Relaxed point defects in Cu2MgSiSe2S2 (Pmn21)

Each is one defect in a periodic cell, named by the atoms that it adds and removes. Nearby atoms may have rearranged, and its site needn't be the most stable one. Unless it was free, the lattice is the bulk crystal's, which may come from another functional.

One S vacancy (Cu16Mg8S15Se16Si8, charge +2), relaxed in r2SCAN:
63
Lattice="7.7257 6.5995 -6.3449 7.7257 -6.5995 -6.3449 -7.7257 6.5995 -6.3449" pbc="T T T"
Se 8.017 5.62 -16.771
Cu 5.982 4.771 -15.799
Cu 9.7 4.193 -15.682
Si 6.906 7.194 -15.678
Se 7.766 1.327 -13.646
Se 4.03 0.927 -13.451
Se 11.609 0.964 -13.46
S 9.843 4.349 -13.452
S 2.074 4.438 -13.53
S 5.592 4.396 -13.543
S 2.125 10.942 -13.502
Cu 2.156 2.251 -13.387
Se 3.832 7.593 -13.387
Si 3.843 5.406 -12.778
Mg 7.719 5.393 -12.707
Cu 9.738 2.232 -12.61
Cu 5.864 2.334 -12.607
Cu 1.907 8.851 -12.588
Se 3.772 -1.325 -10.498
Se 11.544 -1.303 -10.487
Se 3.845 5.168 -10.506
S 6.076 2.307 -10.36
S 9.532 2.319 -10.358
S -1.823 2.165 -10.342
S 1.738 8.775 -10.339
S -1.732 9.039 -10.27
Se 7.673 -0.905 -10.216
Se 7.701 5.63 -10.164
Se -0.171 5.678 -10.248
Mg 3.857 7.611 -9.705
Mg 11.486 1.098 -9.629
Si 7.822 1.312 -9.617
Si -0.051 7.876 -9.575
Cu 5.716 -2.258 -9.397
Cu 9.587 -2.285 -9.446
Cu -1.976 4.22 -9.369
Cu 5.806 4.354 -9.373
Cu 9.658 4.4 -9.404
Mg 4.957 0.481 -9.261
Cu 1.85 5.007 -9.3
Se 7.737 -5.265 -7.298
Se -0.039 1.176 -7.317
Se 7.674 1.34 -7.328
S 2.059 4.419 -7.171
S 5.587 -2.225 -7.128
S -2.104 4.3 -7.119
S 5.54 4.33 -7.144
Se 3.826 0.962 -7.048
Mg 7.687 5.462 -6.701
Mg 7.704 -1.066 -6.474
Mg -0.056 5.528 -6.466
Si -3.852 5.345 -6.431
Si 3.834 5.404 -6.426
Cu 5.749 -4.352 -6.258
Si 3.838 -1.216 -6.346
Cu 1.934 2.308 -6.338
Cu -1.93 2.192 -6.221
Cu 5.71 2.269 -6.167
Se 3.879 -1.266 -4.076
S 1.693 2.237 -4.062
S -1.785 2.246 -3.968
Mg 3.886 1.194 -3.352
Si -0.038 1.236 -3.244

One S vacancy (Cu16Mg8S15Se16Si8, charge -2), loosely relaxed in r2SCAN:
63
Lattice="7.7257 6.5995 -6.3449 7.7257 -6.5995 -6.3449 -7.7257 6.5995 -6.3449" pbc="T T T"
Se 7.766 5.866 -16.537
Cu 9.593 4.437 -15.8
Cu 5.933 4.486 -15.754
Se 7.687 1.301 -13.639
S 5.611 4.377 -13.483
S 9.844 4.357 -13.517
S 2.094 10.962 -13.486
Se 11.587 0.957 -13.389
S 2.171 4.303 -13.446
Se 3.832 7.57 -13.35
Mg 7.732 5.48 -12.798
Si 3.873 5.39 -12.681
Cu 5.653 2.247 -12.576
Cu 9.659 2.238 -12.591
Cu 1.897 8.861 -12.563
Cu 2.865 2.446 -12.159
Se 11.597 -1.353 -10.463
Se 3.88 -1.248 -10.507
Se 3.753 5.286 -10.426
Se 7.76 -0.967 -10.28
S 9.491 2.246 -10.307
S -1.993 2.255 -10.31
S 6.053 2.269 -10.318
S -1.695 8.925 -10.347
S 1.727 8.875 -10.293
Cu 1.709 2.83 -10.196
Se 0.026 5.597 -10.18
Se 7.692 5.645 -10.2
Mg 3.764 1.301 -9.975
Mg 11.515 1.03 -9.583
Si 7.747 1.211 -9.587
Mg 3.834 7.688 -9.635
Si -0.012 7.801 -9.592
Si -0.036 1.603 -9.528
Cu -1.967 4.379 -9.451
Cu 9.648 -2.267 -9.359
Cu 5.825 -2.186 -9.423
Cu 5.741 4.38 -9.413
Cu 9.626 4.369 -9.413
Se 7.828 -5.205 -7.266
Se 7.715 1.231 -7.294
Se -3.81 7.48 -7.281
S 5.606 -2.221 -7.157
Se 3.822 0.992 -7.193
Se -0.092 1.27 -7.199
S -2.119 4.318 -7.158
S 2.168 4.341 -7.226
S 5.648 4.386 -7.126
Mg 0.052 5.443 -6.558
Si 3.854 -1.17 -6.466
Mg 7.752 -1.186 -6.407
Si -3.848 5.365 -6.443
Si 3.849 5.351 -6.413
Mg 7.733 5.6 -6.392
Cu 5.729 2.233 -6.277
Cu 1.885 2.281 -6.28
Cu 5.809 -4.359 -6.242
Cu -1.98 2.259 -6.149
Se 3.821 -1.225 -4.184
S 1.689 2.273 -4.003
S -1.788 2.261 -3.896
Mg 3.867 1.207 -3.499
Si -0.024 1.235 -3.177

One S vacancy (Cu16Mg8S15Se16Si8, charge +1, atomic moments summing to 0.7 μB), relaxed in r2SCAN:
63
Lattice="7.7257 6.5995 -6.3449 7.7257 -6.5995 -6.3449 -7.7257 6.5995 -6.3449" pbc="T T T"
Se 8.032 5.726 -16.751
Cu 5.969 4.769 -15.795
Cu 9.618 4.237 -15.675
Si 6.681 7.139 -15.591
Se 7.764 1.312 -13.643
Se 11.611 0.965 -13.473
S 2.075 4.434 -13.525
S 5.596 4.371 -13.525
S 2.114 10.947 -13.511
Se 4.016 0.924 -13.437
Cu 2.133 2.243 -13.395
S 9.828 4.356 -13.447
Se 3.825 7.592 -13.377
Si 3.855 5.4 -12.783
Mg 7.708 5.479 -12.754
Cu 9.738 2.234 -12.611
Cu 5.859 2.31 -12.589
Cu 1.911 8.863 -12.571
Se 3.775 -1.37 -10.498
Se 11.528 -1.314 -10.509
Se 3.862 5.182 -10.505
S -1.8 2.235 -10.372
S 9.56 2.29 -10.351
S 6.089 2.29 -10.347
S 1.736 8.795 -10.324
S -1.728 9.013 -10.279
Se 7.687 -0.915 -10.228
Se 7.709 5.617 -10.196
Se -0.158 5.674 -10.247
Mg 3.857 7.63 -9.715
Mg 11.576 1.104 -9.639
Si 7.842 1.297 -9.613
Si -0.046 7.869 -9.579
Cu 5.744 -2.25 -9.412
Cu 9.59 -2.291 -9.441
Cu -1.993 4.252 -9.362
Cu 5.823 4.349 -9.377
Cu 9.66 4.384 -9.417
Mg 4.944 0.458 -9.278
Cu 1.868 4.995 -9.308
Se 7.726 -5.295 -7.314
Se 0.002 1.238 -7.333
Se 7.693 1.326 -7.324
S 2.065 4.412 -7.181
S 5.58 -2.215 -7.144
Se 3.833 0.969 -7.063
S -2.115 4.29 -7.118
S 5.55 4.334 -7.149
Mg 7.685 5.457 -6.581
Mg 7.698 -1.081 -6.47
Mg -0.058 5.505 -6.483
Si 3.828 -1.207 -6.359
Si -3.858 5.335 -6.427
Si 3.832 5.403 -6.437
Cu 5.756 -4.34 -6.273
Cu 1.939 2.317 -6.319
Cu -1.906 2.166 -6.225
Cu 5.724 2.258 -6.18
Se 3.867 -1.245 -4.09
S -1.772 2.243 -3.968
S 1.709 2.23 -4.045
Si -0.031 1.214 -3.254
Mg 3.896 1.196 -3.342

One S vacancy (Cu16Mg8S15Se16Si8, charge -1, atomic moments summing to 0.5 μB), loosely relaxed in r2SCAN:
63
Lattice="7.7257 6.5995 -6.3449 7.7257 -6.5995 -6.3449 -7.7257 6.5995 -6.3449" pbc="T T T"
Se 7.827 5.884 -16.548
Cu 9.624 4.395 -15.785
Cu 5.959 4.484 -15.78
Se 7.748 1.259 -13.653
S 2.115 4.306 -13.469
S 5.612 4.369 -13.502
S 9.832 4.363 -13.501
S 2.106 10.975 -13.497
Se 11.606 0.948 -13.408
Se 3.901 0.958 -13.437
Se 3.859 7.532 -13.322
Mg 7.728 5.516 -12.814
Si 3.85 5.332 -12.708
Cu 9.696 2.248 -12.584
Cu 5.821 2.262 -12.613
Cu 1.927 8.868 -12.584
Cu 2.2 2.258 -12.289
Se 11.615 -1.33 -10.459
Se 3.878 -1.231 -10.475
Se 3.676 5.104 -10.43
Se 7.75 -0.975 -10.272
S 9.499 2.239 -10.307
S -1.869 2.285 -10.315
S 6.031 2.268 -10.343
S 1.768 8.846 -10.306
S -1.677 8.903 -10.337
Se 0.017 5.576 -10.217
Se 7.675 5.648 -10.206
Cu 1.744 3.203 -10.078
Mg 3.71 1.316 -10.02
Mg 11.586 1.07 -9.582
Si 7.738 1.211 -9.596
Si 0.087 1.606 -9.567
Mg 3.836 7.58 -9.65
Si 0.024 7.788 -9.601
Cu 9.652 -2.266 -9.384
Cu 5.819 -2.215 -9.421
Cu -1.989 4.398 -9.449
Cu 5.743 4.371 -9.408
Cu 9.628 4.375 -9.433
Se 7.721 1.274 -7.307
Se 7.812 -5.227 -7.229
S 5.585 -2.215 -7.155
Se 3.825 1.003 -7.231
Se -0.047 1.324 -7.242
S -2.134 4.344 -7.16
S 2.175 4.327 -7.237
S 5.644 4.371 -7.123
Si 3.84 -1.148 -6.468
Mg 0.052 5.416 -6.536
Mg 7.71 -1.136 -6.45
Si -3.857 5.375 -6.407
Si 3.858 5.351 -6.412
Mg 7.736 5.555 -6.399
Cu 5.72 2.221 -6.266
Cu 1.93 2.263 -6.255
Cu 5.781 -4.336 -6.237
Cu -1.951 2.276 -6.157
Se 3.815 -1.187 -4.172
S 1.718 2.253 -3.983
S -1.789 2.229 -3.892
Mg 3.888 1.214 -3.345
Si -0.004 1.235 -3.173

One Se vacancy (Cu16Mg8S16Se15Si8, charge +2), relaxed in r2SCAN:
63
Lattice="7.7257 6.5995 -6.3449 7.7257 -6.5995 -6.3449 -7.7257 6.5995 -6.3449" pbc="T T T"
Se 7.725 5.646 -16.658
Cu 5.976 4.178 -15.784
Cu 9.473 4.176 -15.787
Se 7.729 1.374 -13.616
S 2.168 4.29 -13.504
S 5.621 4.37 -13.492
S 9.835 4.37 -13.494
S 2.122 10.983 -13.521
Se 3.87 7.575 -13.436
Se 3.921 0.96 -13.341
Se 11.533 0.963 -13.342
Si 3.856 5.398 -12.783
Mg 7.728 5.493 -12.772
Cu 1.982 8.874 -12.688
Cu 1.979 2.187 -12.611
Cu 5.814 2.301 -12.53
Cu 9.642 2.303 -12.527
Se 3.788 5.381 -10.49
Se 3.785 -1.356 -10.427
Se 11.666 -1.358 -10.429
S -1.731 2.194 -10.368
S 1.735 2.191 -10.366
S -1.773 8.719 -10.445
S 1.779 8.715 -10.447
S 5.964 2.287 -10.288
S 9.493 2.285 -10.286
Se 7.725 -0.922 -10.227
Se 7.727 5.623 -10.205
Mg 3.867 1.085 -9.679
Mg 11.591 1.084 -9.68
Si 0.001 1.208 -9.559
Si 7.728 1.304 -9.571
Mg 3.933 7.74 -9.549
Cu 5.775 -2.264 -9.428
Cu 9.675 -2.26 -9.429
Cu 5.731 4.415 -9.437
Cu 9.723 4.415 -9.438
Cu -2.339 3.997 -9.269
Cu 2.341 3.998 -9.273
Si 0.003 8.884 -9.323
Mg 7.726 -1.24 -7.41
Se 7.729 -5.264 -7.314
Se 0.002 1.288 -7.293
Se 7.728 1.281 -7.284
S 5.556 -2.309 -7.159
S 5.603 4.382 -7.174
Se 3.858 0.98 -7.093
S -2.116 4.35 -7.106
S 2.12 4.348 -7.11
Mg 7.726 5.517 -6.561
Mg 0.003 5.481 -6.515
Si 3.871 -1.196 -6.437
Si -3.878 5.371 -6.369
Si 3.879 5.373 -6.369
Cu 5.751 -4.412 -6.269
Cu 5.748 2.273 -6.341
Cu -1.948 2.227 -6.243
Cu 1.95 2.229 -6.24
Se 3.941 -1.222 -4.144
S -1.734 2.244 -3.994
S 1.738 2.243 -3.991
Mg 3.8 1.14 -3.205
Si 0.002 1.22 -3.245

One Se vacancy (Cu16Mg8S16Se15Si8, charge -2), loosely relaxed in r2SCAN:
63
Lattice="7.7257 6.5995 -6.3449 7.7257 -6.5995 -6.3449 -7.7257 6.5995 -6.3449" pbc="T T T"
Se 7.726 5.453 -16.857
Cu 5.874 4.327 -15.771
Cu 9.579 4.327 -15.772
Se 7.727 1.186 -13.643
S 2.177 4.377 -13.474
S 5.759 4.503 -13.494
S 9.691 4.504 -13.495
S 2.162 10.927 -13.547
Se 3.904 0.981 -13.395
Se 11.546 0.982 -13.399
Se 4.066 7.611 -13.356
Mg 7.726 6.598 -13.137
Si 3.954 5.403 -12.771
Cu 5.854 2.367 -12.633
Cu 9.599 2.368 -12.631
Cu 2.044 8.795 -12.617
Cu 1.972 2.248 -12.539
Se 3.852 -1.309 -10.476
Se 11.601 -1.307 -10.476
Se 3.85 5.262 -10.479
Se 7.725 5.707 -10.361
S -1.704 2.11 -10.291
S 1.701 2.109 -10.287
S 5.981 2.241 -10.33
S 9.47 2.24 -10.328
Se 0 5.562 -10.257
S -1.747 8.775 -10.329
S 1.748 8.774 -10.328
Se 7.727 -0.973 -10.229
Mg 3.831 1.117 -9.614
Mg 11.619 1.116 -9.612
Si 7.725 1.221 -9.593
Si 0.001 7.747 -9.586
Mg 3.872 7.671 -9.639
Cu 5.877 4.399 -9.459
Cu 9.574 4.4 -9.46
Cu 5.798 -2.232 -9.386
Cu 9.656 -2.231 -9.386
Si -0.004 0.91 -9.393
Cu -1.904 4.219 -9.439
Cu 1.903 4.218 -9.437
Se 7.727 -5.291 -7.272
Se 7.725 1.301 -7.291
S -2.116 4.29 -7.161
S 2.119 4.285 -7.159
S 5.565 4.329 -7.201
S 5.547 -2.22 -7.13
Se 3.655 1.017 -7.01
Mg 7.727 5.431 -6.687
Mg 7.726 -1.142 -6.497
Mg 0.003 5.307 -6.48
Si 3.77 -1.194 -6.428
Si -3.839 5.37 -6.422
Si 3.839 5.371 -6.424
Cu 5.681 2.197 -6.273
Cu 5.753 -4.351 -6.199
Cu -1.197 2.373 -6.187
Cu 1.228 2.352 -6.187
Se 3.875 -1.337 -4.135
S -1.767 2.256 -3.906
S 1.771 2.253 -3.899
Mg 3.859 1.071 -3.289
Si 0.001 1.239 -3.208

One Se vacancy (Cu16Mg8S16Se15Si8, charge -1, atomic moments summing to 0.6 μB), loosely relaxed in r2SCAN:
63
Lattice="7.7257 6.5995 -6.3449 7.7257 -6.5995 -6.3449 -7.7257 6.5995 -6.3449" pbc="T T T"
Se 7.727 5.601 -16.625
Cu 5.844 4.342 -15.759
Cu 9.612 4.343 -15.762
Se 7.727 1.26 -13.666
S 2.185 4.375 -13.494
S 5.74 4.47 -13.472
S 9.713 4.471 -13.475
S 2.143 10.955 -13.511
Se 3.911 0.958 -13.41
Se 11.539 0.957 -13.411
Se 4.075 7.617 -13.381
Mg 7.727 6.205 -12.964
Si 3.946 5.409 -12.765
Cu 1.978 2.245 -12.561
Cu 5.82 2.33 -12.611
Cu 9.632 2.332 -12.61
Cu 2.045 8.815 -12.629
Se 3.87 -1.307 -10.475
Se 11.586 -1.307 -10.474
Se 3.866 5.306 -10.476
S -1.727 2.204 -10.3
S 1.726 2.204 -10.296
S 5.98 2.233 -10.321
S 9.471 2.233 -10.32
Se 0 5.608 -10.263
Se 7.726 5.653 -10.305
S -1.748 8.824 -10.342
S 1.75 8.824 -10.341
Se 7.727 -0.979 -10.233
Mg 3.877 7.721 -9.655
Mg 3.834 1.123 -9.64
Mg 11.618 1.124 -9.641
Si 7.726 1.209 -9.584
Si 0.001 7.795 -9.608
Cu 5.804 -2.289 -9.414
Cu 9.652 -2.288 -9.413
Cu -1.917 4.309 -9.428
Cu 1.917 4.31 -9.427
Cu 5.837 4.363 -9.432
Cu 9.615 4.364 -9.433
Si -0.002 1.164 -9.335
Se 7.726 -5.293 -7.289
Se 7.727 1.293 -7.286
S -2.072 4.275 -7.15
S 5.584 4.356 -7.165
S 5.542 -2.224 -7.15
S 2.073 4.274 -7.15
Se 3.652 1.018 -7.036
Mg 7.726 -1.149 -6.505
Mg 0.001 5.439 -6.488
Mg 7.727 5.481 -6.476
Si 3.781 -1.19 -6.421
Cu -1.297 2.098 -6.372
Cu 1.298 2.099 -6.37
Si -3.817 5.348 -6.417
Si 3.817 5.347 -6.416
Cu 5.684 2.215 -6.285
Cu 5.745 -4.356 -6.221
Se 3.861 -1.293 -4.132
S -1.726 2.228 -4.015
S 1.727 2.228 -4.013
Mg 3.852 1.121 -3.31
Si 0 1.209 -3.227

One Mg vacancy (Cu16Mg7S16Se16Si8, charge -2), relaxed in r2SCAN:
63
Lattice="7.7257 6.5995 -6.3449 7.7257 -6.5995 -6.3449 -7.7257 6.5995 -6.3449" pbc="T T T"
Se 7.727 5.637 -16.568
Cu 5.798 4.329 -15.769
Cu 9.655 4.329 -15.773
Se 7.725 1.08 -13.629
S 5.611 4.332 -13.499
S 9.841 4.334 -13.502
S 2.128 4.359 -13.512
S 2.083 10.964 -13.495
Se 3.856 0.961 -13.405
Se 11.589 0.963 -13.403
Se 3.88 7.567 -13.429
Mg 7.727 5.469 -12.851
Si 3.873 5.382 -12.767
Cu 5.872 2.209 -12.629
Cu 9.566 2.222 -12.626
Cu 1.959 2.251 -12.591
Cu 1.959 8.847 -12.589
Se 3.859 -1.302 -10.487
Se 11.594 -1.302 -10.486
Se 3.863 5.312 -10.483
Se 7.727 -0.955 -10.377
S -1.742 2.247 -10.324
S 1.743 2.248 -10.321
S 5.995 2.237 -10.335
S 9.457 2.238 -10.333
Se -0.001 5.623 -10.288
Se 7.726 5.64 -10.259
S -1.737 8.826 -10.324
S 1.738 8.822 -10.321
Mg 3.88 1.111 -9.682
Mg 11.572 1.111 -9.683
Si 7.726 1.136 -9.604
Si 0.001 1.228 -9.572
Mg 3.86 7.726 -9.63
Si -0.001 7.788 -9.511
Cu 5.886 -2.184 -9.435
Cu 9.568 -2.183 -9.436
Cu 5.814 4.334 -9.421
Cu 9.638 4.336 -9.42
Cu -1.912 4.358 -9.384
Cu 1.91 4.364 -9.383
Se 7.725 -5.296 -7.311
Se 0.001 1.299 -7.291
Se 7.727 1.306 -7.308
S 5.599 -2.239 -7.165
Se 3.848 0.969 -7.083
S -2.113 4.398 -7.144
S 2.115 4.398 -7.144
S 5.646 4.368 -7.15
Mg 7.728 -1.102 -6.515
Mg 7.728 5.499 -6.462
Si 3.854 -1.217 -6.422
Si -3.835 5.34 -6.447
Si 3.836 5.341 -6.447
Cu -1.957 2.325 -6.253
Cu 1.957 2.324 -6.251
Cu 5.761 -4.351 -6.249
Cu 5.771 2.25 -6.247
Se 3.864 -1.287 -4.138
S -1.746 2.26 -3.978
S 1.747 2.259 -3.977
Mg 3.869 1.127 -3.288
Si 0 1.231 -3.259

One Mg vacancy (Cu16Mg7S16Se16Si8, charge -1, atomic moments summing to 0.9 μB), relaxed in r2SCAN:
63
Lattice="7.7257 6.5995 -6.3449 7.7257 -6.5995 -6.3449 -7.7257 6.5995 -6.3449" pbc="T T T"
Se 7.726 5.633 -16.565
Cu 5.799 4.336 -15.771
Cu 9.654 4.337 -15.773
Se 7.725 1.061 -13.624
S 5.61 4.331 -13.497
S 9.842 4.331 -13.499
S 2.132 4.356 -13.515
S 2.087 10.966 -13.496
Se 3.866 0.967 -13.403
Se 11.583 0.968 -13.402
Se 3.878 7.57 -13.422
Mg 7.726 5.477 -12.852
Si 3.872 5.385 -12.765
Cu 1.964 2.242 -12.598
Cu 5.88 2.198 -12.638
Cu 9.566 2.204 -12.637
Cu 1.957 8.848 -12.588
Se 3.864 -1.303 -10.481
Se 11.589 -1.303 -10.481
Se 3.862 5.308 -10.477
Se 7.725 -0.95 -10.382
S -1.74 2.25 -10.325
S 1.74 2.25 -10.324
S 5.997 2.236 -10.336
S 9.455 2.236 -10.335
Se 0 5.621 -10.295
Se 7.726 5.637 -10.257
S -1.735 8.826 -10.32
S 1.736 8.825 -10.318
Mg 3.877 1.116 -9.672
Mg 11.575 1.115 -9.672
Si 7.726 1.143 -9.597
Si 0 1.23 -9.566
Mg 3.861 7.728 -9.639
Si 0 7.79 -9.516
Cu 5.891 -2.174 -9.442
Cu 9.562 -2.172 -9.443
Cu 5.818 4.337 -9.424
Cu 9.634 4.338 -9.424
Cu -1.901 4.372 -9.386
Cu 1.902 4.374 -9.386
Se 7.726 -5.303 -7.304
Se 0.001 1.304 -7.287
Se 7.727 1.31 -7.305
S 5.594 -2.243 -7.169
S 5.64 4.367 -7.15
Se 3.847 0.971 -7.077
S -2.112 4.397 -7.144
S 2.114 4.396 -7.145
Mg 7.727 -1.103 -6.528
Mg 7.727 5.487 -6.46
Si 3.854 -1.214 -6.42
Si -3.832 5.335 -6.446
Si 3.833 5.336 -6.446
Cu 5.761 -4.359 -6.255
Cu -1.958 2.323 -6.252
Cu 1.958 2.323 -6.25
Cu 5.77 2.249 -6.246
Se 3.866 -1.291 -4.133
S -1.743 2.259 -3.976
S 1.743 2.259 -3.975
Mg 3.866 1.129 -3.296
Si 0 1.23 -3.256

One Si vacancy (Cu16Mg8S16Se16Si7, charge -4), loosely relaxed in r2SCAN:
63
Lattice="7.7257 6.5995 -6.3449 7.7257 -6.5995 -6.3449 -7.7257 6.5995 -6.3449" pbc="T T T"
Se 7.726 5.566 -16.301
Cu 5.846 4.214 -15.82
Cu 9.606 4.217 -15.819
Se 7.727 1.134 -13.638
Mg 7.726 5.871 -13.594
Se 3.888 0.979 -13.453
Se 11.563 0.979 -13.454
S 2.127 4.414 -13.524
S 5.609 4.361 -13.506
S 9.844 4.361 -13.507
S 2.009 11.025 -13.474
Se 3.892 7.586 -13.408
Si 3.885 5.404 -12.762
Cu 2.027 2.339 -12.56
Cu 5.832 2.258 -12.593
Cu 9.62 2.261 -12.591
Cu 1.941 8.857 -12.65
Mg 0.002 12.19 -12.43
Se 3.836 -1.286 -10.472
Se 11.618 -1.286 -10.474
Se 3.916 5.328 -10.482
Se 7.727 5.7 -10.452
Se 7.726 -0.973 -10.36
S -1.826 2.201 -10.378
S 1.83 2.198 -10.379
S -1.741 8.72 -10.364
S 1.743 8.72 -10.361
S 5.997 2.252 -10.312
S 9.458 2.251 -10.31
Se 0.002 5.501 -10.142
Mg 3.782 1.189 -9.695
Mg 11.675 1.189 -9.695
Mg 3.879 7.707 -9.669
Si 7.727 1.193 -9.627
Si 0.001 7.705 -9.59
Cu 5.824 -2.178 -9.437
Cu 9.629 -2.176 -9.439
Cu -2.053 4.176 -9.415
Cu 2.059 4.174 -9.418
Cu 5.936 4.416 -9.418
Cu 9.52 4.417 -9.42
Se 0.001 1.733 -7.369
Se 7.727 1.203 -7.328
Se 7.726 -5.297 -7.246
S 5.6 -2.185 -7.177
S -2.267 4.3 -7.152
S 2.269 4.299 -7.154
Se 3.833 0.986 -7.063
S 5.719 4.427 -7.127
Mg 0.001 5.164 -6.664
Si 3.842 -1.195 -6.416
Mg 7.727 -1.209 -6.369
Si -3.92 5.41 -6.41
Si 3.921 5.411 -6.411
Cu 5.786 2.256 -6.308
Cu 5.692 -4.262 -6.214
Cu -1.875 2.222 -6.088
Cu 1.875 2.224 -6.086
Se 3.815 -1.271 -4.136
S -1.749 2.263 -3.858
S 1.753 2.262 -3.856
Mg 3.851 1.107 -3.322
Si 0.002 1.168 -3.178

One Si vacancy (Cu16Mg8S16Se16Si7, charge -3, atomic moments summing to 0.8 μB), loosely relaxed in r2SCAN:
63
Lattice="7.7257 6.5995 -6.3449 7.7257 -6.5995 -6.3449 -7.7257 6.5995 -6.3449" pbc="T T T"
Se 7.727 5.644 -16.328
Cu 5.887 4.252 -15.813
Cu 9.568 4.252 -15.813
Se 7.727 1.158 -13.631
Mg 7.728 5.858 -13.586
S 2.124 4.399 -13.51
S 5.616 4.358 -13.503
S 9.839 4.357 -13.504
S 2.026 11.007 -13.482
Se 3.879 0.976 -13.429
Se 11.571 0.977 -13.431
Se 3.905 7.574 -13.402
Si 3.888 5.39 -12.761
Cu 1.975 2.279 -12.569
Cu 5.829 2.257 -12.587
Cu 9.623 2.258 -12.585
Cu 1.957 8.845 -12.641
Mg 0.001 12.132 -12.46
Se 3.827 -1.303 -10.473
Se 11.627 -1.304 -10.473
Se 3.93 5.325 -10.475
Se 7.727 5.683 -10.463
S -1.858 2.256 -10.387
S 1.86 2.258 -10.384
S -1.74 8.743 -10.352
S 1.741 8.743 -10.351
Se 7.727 -0.984 -10.326
S 5.989 2.237 -10.306
S 9.464 2.237 -10.305
Se 0.002 5.534 -10.164
Mg 3.786 1.153 -9.675
Mg 11.668 1.154 -9.68
Mg 3.872 7.71 -9.654
Si 7.726 1.19 -9.615
Si 0.001 7.732 -9.581
Cu -2.032 4.243 -9.451
Cu 2.039 4.245 -9.452
Cu 5.811 -2.189 -9.429
Cu 9.642 -2.188 -9.428
Cu 5.944 4.398 -9.423
Cu 9.511 4.399 -9.425
Se 0.001 1.725 -7.414
Se 7.725 -5.328 -7.267
Se 7.727 1.227 -7.317
S 5.602 -2.2 -7.166
S -2.241 4.314 -7.159
S 2.245 4.313 -7.159
Se 3.82 0.976 -7.054
S 5.702 4.408 -7.135
Mg 0.002 5.219 -6.612
Si 3.839 -1.209 -6.415
Mg 7.726 -1.178 -6.394
Si -3.914 5.396 -6.41
Si 3.915 5.398 -6.41
Cu 5.771 2.246 -6.297
Cu 5.747 -4.319 -6.227
Cu -1.858 2.214 -6.103
Cu 1.853 2.215 -6.1
Se 3.802 -1.276 -4.129
S -1.749 2.258 -3.868
S 1.752 2.257 -3.865
Mg 3.856 1.108 -3.308
Si 0.001 1.156 -3.21

One interstitial S atom (Cu16Mg8S17Se16Si8, charge -2), loosely relaxed in r2SCAN:
65
Lattice="7.7257 6.5995 -6.3449 7.7257 -6.5995 -6.3449 -7.7257 6.5995 -6.3449" pbc="T T T"
Se 7.578 5.698 -16.544
Cu 5.703 4.277 -15.654
Cu 9.488 4.633 -15.591
Se 4.492 7.336 -14.068
S 2.119 4.267 -13.552
Se 11.581 0.948 -13.459
Se 7.627 1.252 -13.482
S 2.152 10.903 -13.492
Se 3.797 0.937 -13.384
S 5.543 4.312 -13.413
S 9.879 4.422 -13.395
Cu 2.668 8.744 -13.349
Mg 7.635 5.485 -12.906
Si 3.71 5.546 -12.69
Cu 1.867 2.217 -12.593
Cu 9.662 2.253 -12.648
Mg 0.331 5.717 -12.629
Cu 5.67 2.254 -12.55
S 2.393 7.093 -11.874
Se 11.554 -1.318 -10.515
Se 3.804 -1.297 -10.424
S 9.344 2.238 -10.409
S -1.726 2.379 -10.407
Se 4.042 4.98 -10.375
Se 7.677 -1.065 -10.263
S 5.9 2.157 -10.324
S 1.69 2.256 -10.332
Se 7.733 5.591 -10.291
S -1.842 8.808 -10.268
Mg 11.545 1.197 -10.086
Se -0.051 5.672 -10.046
S 1.551 9.095 -9.924
Mg 3.568 7.492 -9.796
Si 7.629 1.13 -9.652
Mg 3.779 1.129 -9.622
Si -0.069 1.286 -9.574
Cu 5.744 -2.333 -9.381
Cu 9.613 -2.296 -9.447
Cu 9.617 4.309 -9.411
Cu 1.938 4.392 -9.422
Si -0.069 7.899 -9.414
Cu 5.982 4.221 -9.313
Cu -1.952 4.392 -9.321
Se 7.762 1.388 -7.443
Se 7.674 -5.401 -7.318
Se 0.094 1.355 -7.286
S 2.153 4.325 -7.16
S 5.726 -2.129 -7.098
S -2.128 4.34 -7.071
S 5.655 4.32 -7.092
Se 3.924 0.981 -7.035
Mg 0.022 5.42 -6.492
Si 3.936 -1.198 -6.365
Si -3.87 5.37 -6.37
Si 3.885 5.355 -6.426
Mg 7.764 5.403 -6.422
Cu 5.774 -4.281 -6.331
Cu -1.996 2.203 -6.226
Cu 2.037 2.234 -6.217
Cu 5.864 2.199 -6.203
Se 3.849 -1.289 -4.08
S -1.892 2.138 -3.958
S 1.651 2.199 -3.983
Mg 3.768 1.119 -3.262
Si -0.103 1.155 -3.261
